Relaxed point defects in LiMgH3 (R3c)

Each is one defect in a periodic cell, named by the atoms that it adds and removes. Nearby atoms may have rearranged, and its site needn't be the most stable one. Unless it was free, the lattice is the bulk crystal's, which may come from another functional.

Zn in place of one Li atom (H48Li15Mg16Zn, charge -1), relaxed in r2SCAN:
80
Lattice="-4.938 -8.5528 0 -9.8759 0 0 -4.938 -2.8509 -8.8658" pbc="T T T"
Mg -12.347 -7.146 -8.861
H -8.51 -8.585 -8.204
H -10.637 -9.898 -8.074
H -13.147 -3.093 -8.08
H -13.379 -8.502 -7.953
H -13.064 -5.603 -7.996
H -8.16 -5.628 -7.992
H -10.88 -4.257 -8.002
H -5.936 -4.245 -7.997
H -8.205 -3.05 -7.996
H -15.532 -9.875 -7.944
H -15.715 -7.384 -7.87
H -10.691 -7.348 -7.938
Li -17.368 -10.02 -7.404
Li -12.344 -9.966 -7.261
Li -14.842 -5.763 -7.243
Li -9.93 -5.754 -7.201
Mg -12.357 -4.265 -6.699
Mg -7.453 -4.333 -6.687
Mg -14.797 -8.585 -6.55
Mg -9.723 -8.618 -6.613
H -7.824 -8.806 -6.071
H -11.632 -2.692 -5.855
H -13.74 -10.033 -5.823
H -11.522 -8.755 -5.78
H -14.064 -6.911 -5.823
H -9.251 -6.922 -5.794
H -6.446 -5.696 -5.784
H -11.394 -5.612 -5.764
H -14.093 -4.412 -5.821
H -9.113 -4.418 -5.768
H -6.666 -2.83 -5.768
Zn -4.797 -2.632 -5.645
Li -7.388 -7.289 -5.086
H -15.79 -8.637 -5.01
Li -12.339 -7.131 -5.04
Li -9.889 -2.856 -4.955
Mg -7.459 -9.967 -4.551
Mg -7.366 -1.456 -4.454
Mg -9.882 -5.713 -4.437
Mg -4.976 -5.667 -4.442
H -13.108 -8.436 -3.643
H -8.142 -8.436 -3.559
H -10.905 -7.098 -3.563
H -13.141 -5.844 -3.577
H -5.693 -4.157 -3.559
H -8.236 -5.858 -3.513
H -10.571 -4.215 -3.527
H -8.396 -2.825 -3.55
H -3.359 -2.799 -3.457
H -10.759 -1.788 -3.491
H -5.946 -6.908 -3.432
H -5.838 -1.517 -3.399
Li -14.998 -8.609 -3.246
Li -9.918 -8.549 -2.76
Li -12.332 -4.271 -2.779
Li -7.412 -4.301 -2.764
Mg -12.42 -7.143 -2.261
Mg -4.94 -2.853 -2.334
Mg -7.435 -7.118 -2.231
Mg -9.885 -2.878 -2.207
H -6.489 -8.555 -1.382
H -14.058 -7.288 -1.355
H -3.982 -4.23 -1.371
H -9.162 -1.349 -1.357
H -11.395 -8.471 -1.313
H -9.114 -7.294 -1.309
H -11.656 -5.616 -1.348
H -6.765 -5.59 -1.304
H -8.92 -4.242 -1.284
H -11.536 -3.078 -1.253
H -6.615 -3.049 -1.331
H -4.284 -1.307 -1.341
Li -4.988 -5.723 -0.573
Li -7.416 -1.457 -0.608
Li -2.515 -1.471 -0.626
Li -9.914 -5.722 -0.512
Mg -14.85 -8.572 -0.14
Mg -2.539 -4.33 -0.031
Mg -4.957 -0.019 -0.004

Zn in place of one Li atom (H48Li15Mg16Zn, charge -3), loosely relaxed in r2SCAN:
80
Lattice="-4.938 -8.5528 0 -9.8759 0 0 -4.938 -2.8509 -8.8658" pbc="T T T"
Mg -12.336 -7.121 -8.815
Mg -7.463 -7.112 -8.846
Mg -14.827 -2.918 -8.818
Mg -9.909 -2.899 -8.842
H -6.229 -4.896 -8.391
H -12.706 -2.981 -8.372
H -10.794 -9.633 -8.18
H -8.535 -8.534 -8.185
H -8.324 -5.687 -7.964
H -13.093 -5.543 -8.018
H -8.178 -3.038 -8.004
H -15.476 -9.872 -7.942
H -13.383 -8.469 -7.935
H -15.7 -7.411 -7.865
H -10.715 -7.259 -7.883
H -10.793 -4.297 -7.946
Li -17.356 -9.954 -7.478
Li -12.351 -9.943 -7.287
Li -14.868 -5.678 -7.306
Li -9.946 -5.732 -7.135
Mg -7.325 -4.359 -6.849
Mg -12.437 -4.145 -6.797
Mg -9.767 -8.656 -6.618
Mg -14.779 -8.554 -6.517
Zn -4.905 -2.797 -6.191
H -7.723 -8.784 -6.11
H -11.604 -2.656 -5.882
H -13.701 -10.036 -5.828
H -11.636 -8.646 -5.781
H -14.045 -6.836 -5.835
H -6.417 -5.71 -5.794
H -11.415 -5.528 -5.75
H -8.996 -4.438 -5.753
H -9.279 -6.978 -5.738
H -6.599 -2.854 -5.677
H -13.919 -4.296 -5.48
Li -7.349 -7.33 -5.051
H -15.713 -8.592 -4.977
Li -12.366 -7.054 -5.019
Li -9.867 -2.843 -4.965
Mg -2.746 -1.514 -4.639
Mg -7.264 -1.441 -4.471
Mg -9.869 -5.709 -4.443
Mg -4.976 -5.606 -4.425
H -13.118 -8.452 -3.605
H -8.106 -8.463 -3.539
H -10.912 -7.077 -3.546
H -13.169 -5.877 -3.494
H -8.246 -5.882 -3.477
H -10.552 -4.222 -3.54
H -8.38 -2.794 -3.518
H -10.789 -1.8 -3.506
H -5.943 -6.897 -3.409
H -5.737 -4.23 -3.399
H -3.338 -2.736 -3.297
Li -15.032 -8.633 -3.238
H -5.931 -1.485 -3.204
Li -9.915 -8.549 -2.739
Li -12.351 -4.291 -2.739
Li -7.436 -4.296 -2.716
Mg -4.962 -2.865 -2.328
Mg -12.444 -7.177 -2.213
Mg -7.409 -7.121 -2.186
Mg -9.909 -2.874 -2.207
H -11.297 -8.473 -1.401
H -11.587 -3.236 -1.414
H -6.468 -8.561 -1.334
H -14.081 -7.32 -1.288
H -9.082 -7.291 -1.273
H -11.683 -5.676 -1.283
H -6.796 -5.543 -1.313
H -8.942 -4.229 -1.259
H -3.991 -4.228 -1.343
H -6.622 -3.058 -1.286
H -9.183 -1.356 -1.323
H -4.289 -1.317 -1.312
Li -2.51 -1.555 -0.812
Li -7.37 -1.426 -0.758
Li -4.994 -5.704 -0.567
Li -9.922 -5.732 -0.465

Zn in place of one Li atom (H48Li15Mg16Zn, charge -2, atomic moments summing to 0.3 μB), loosely relaxed in r2SCAN:
80
Lattice="-4.938 -8.5528 0 -9.8759 0 0 -4.938 -2.8509 -8.8658" pbc="T T T"
Mg -9.889 -2.886 -8.859
Mg -4.955 -2.861 -8.855
Mg -12.336 -7.135 -8.839
H -12.899 -3.077 -8.277
H -10.78 -9.716 -8.215
H -8.537 -8.588 -8.211
H -6.033 -4.47 -8.159
H -8.206 -5.661 -7.98
H -13.081 -5.59 -7.994
H -10.814 -4.291 -7.978
H -8.187 -3.046 -7.991
H -15.511 -9.879 -7.935
H -13.389 -8.48 -7.939
H -15.72 -7.393 -7.857
H -10.698 -7.294 -7.91
Li -17.387 -10.019 -7.44
Li -12.352 -9.946 -7.289
Li -14.843 -5.759 -7.239
Li -9.929 -5.746 -7.168
Mg -12.377 -4.219 -6.768
Mg -7.411 -4.351 -6.74
Mg -9.746 -8.631 -6.637
Mg -14.799 -8.589 -6.526
H -7.802 -8.796 -6.093
Zn -4.833 -2.667 -5.997
H -11.628 -2.686 -5.865
H -13.712 -10.042 -5.822
H -11.567 -8.716 -5.794
H -14.073 -6.897 -5.814
H -9.272 -6.942 -5.769
H -6.453 -5.709 -5.774
H -11.413 -5.565 -5.752
H -14.083 -4.404 -5.787
H -9.066 -4.423 -5.753
H -6.62 -2.86 -5.761
Li -7.378 -7.317 -5.065
H -15.781 -8.655 -4.993
Li -12.359 -7.099 -5.033
Li -9.881 -2.842 -4.944
Mg -7.571 -10.015 -4.576
Mg -7.292 -1.459 -4.462
Mg -9.878 -5.709 -4.432
Mg -4.984 -5.628 -4.426
H -13.114 -8.435 -3.646
H -10.913 -7.084 -3.556
H -8.121 -8.444 -3.536
H -8.244 -5.871 -3.488
H -13.154 -5.84 -3.544
H -10.557 -4.217 -3.516
H -5.72 -4.197 -3.468
H -8.382 -2.809 -3.539
H -10.78 -1.802 -3.489
H -5.94 -6.913 -3.427
H -3.325 -2.786 -3.36
Li -15.014 -8.629 -3.221
H -5.918 -1.477 -3.241
Li -9.913 -8.541 -2.744
Li -12.325 -4.27 -2.74
Li -7.42 -4.299 -2.731
Mg -4.942 -2.849 -2.351
Mg -12.434 -7.159 -2.245
Mg -7.415 -7.123 -2.201
Mg -9.888 -2.865 -2.194
H -6.46 -8.551 -1.352
H -3.987 -4.228 -1.354
H -11.34 -8.455 -1.346
H -14.066 -7.302 -1.326
H -9.09 -7.289 -1.281
H -11.667 -5.644 -1.317
H -6.784 -5.551 -1.329
H -8.929 -4.228 -1.262
H -11.549 -3.143 -1.287
H -6.607 -3.059 -1.3
H -9.174 -1.332 -1.344
H -4.265 -1.312 -1.321
Li -2.484 -1.503 -0.678
Li -7.383 -1.435 -0.714
Li -5.007 -5.712 -0.603
Li -9.913 -5.725 -0.488
Mg -2.549 -4.33 -0.009

Zn in place of one Li atom (H48Li15Mg16Zn, atomic moments summing to 0.4 μB), relaxed in r2SCAN:
80
Lattice="-4.938 -8.5528 0 -9.8759 0 0 -4.938 -2.8509 -8.8658" pbc="T T T"
H -15.509 -9.868 -7.991
H -10.584 -9.861 -7.991
H -13.337 -8.496 -8.003
H -8.397 -8.512 -8.009
H -15.604 -7.312 -7.993
H -10.658 -7.289 -8.002
H -13.041 -5.58 -8.031
H -8.124 -5.59 -8.01
H -10.863 -4.234 -8.005
H -5.927 -4.245 -8
H -13.13 -3.018 -7.986
H -8.178 -3.024 -7.998
Li -12.367 -9.962 -7.254
Li -14.813 -5.744 -7.255
Li -17.269 -9.959 -7.237
Li -9.883 -5.696 -7.231
Mg -14.817 -8.56 -6.659
Mg -9.887 -8.523 -6.678
Mg -12.344 -4.28 -6.682
Mg -7.419 -4.305 -6.687
H -13.806 -9.939 -5.794
H -16.516 -8.739 -5.787
H -11.575 -8.709 -5.784
H -14.117 -7.003 -5.801
H -9.182 -6.982 -5.799
H -6.424 -5.673 -5.792
H -11.357 -5.644 -5.777
H -14.048 -4.426 -5.78
H -9.089 -4.438 -5.784
H -6.681 -2.75 -5.763
H -11.658 -2.727 -5.785
H -8.942 -9.922 -5.741
Zn -4.959 -2.863 -5.122
Li -7.434 -7.174 -5.038
Li -12.359 -7.09 -5.032
Li -9.856 -2.857 -5.019
Mg -14.83 -5.734 -4.46
Mg -9.875 -5.701 -4.454
Mg -12.366 -9.945 -4.443
Mg -12.335 -1.436 -4.437
H -13.065 -8.414 -3.572
H -8.112 -8.436 -3.566
H -10.868 -7.084 -3.571
H -5.93 -7.105 -3.575
H -13.136 -5.865 -3.56
H -8.189 -5.872 -3.565
H -10.57 -4.157 -3.567
H -5.65 -4.149 -3.615
H -8.393 -2.795 -3.557
H -10.639 -1.579 -3.566
H -5.711 -1.589 -3.594
H -3.377 -2.803 -3.489
Li -14.815 -8.549 -2.786
Li -9.871 -8.532 -2.783
Li -12.318 -4.291 -2.784
Li -7.422 -4.274 -2.796
Mg -4.914 -2.854 -2.253
Mg -12.345 -7.126 -2.24
Mg -7.401 -7.121 -2.247
Mg -9.875 -2.846 -2.237
H -11.632 -5.582 -1.356
H -6.699 -5.577 -1.358
H -3.944 -4.234 -1.35
H -6.612 -3.017 -1.379
H -9.168 -1.296 -1.356
H -4.24 -1.292 -1.364
H -11.351 -8.493 -1.34
H -6.415 -8.501 -1.344
H -14.026 -7.295 -1.341
H -9.081 -7.289 -1.338
H -8.89 -4.23 -1.348
H -11.545 -3.022 -1.33
Li -9.874 -5.705 -0.573
Li -4.932 -5.707 -0.586
Li -7.4 -1.43 -0.597
Li -2.463 -1.431 -0.596
Mg -14.814 -8.555 -0.013
Mg -9.871 -8.555 -0.019
Mg -12.346 -4.284 -0.024
Mg -7.402 -4.276 -0.036
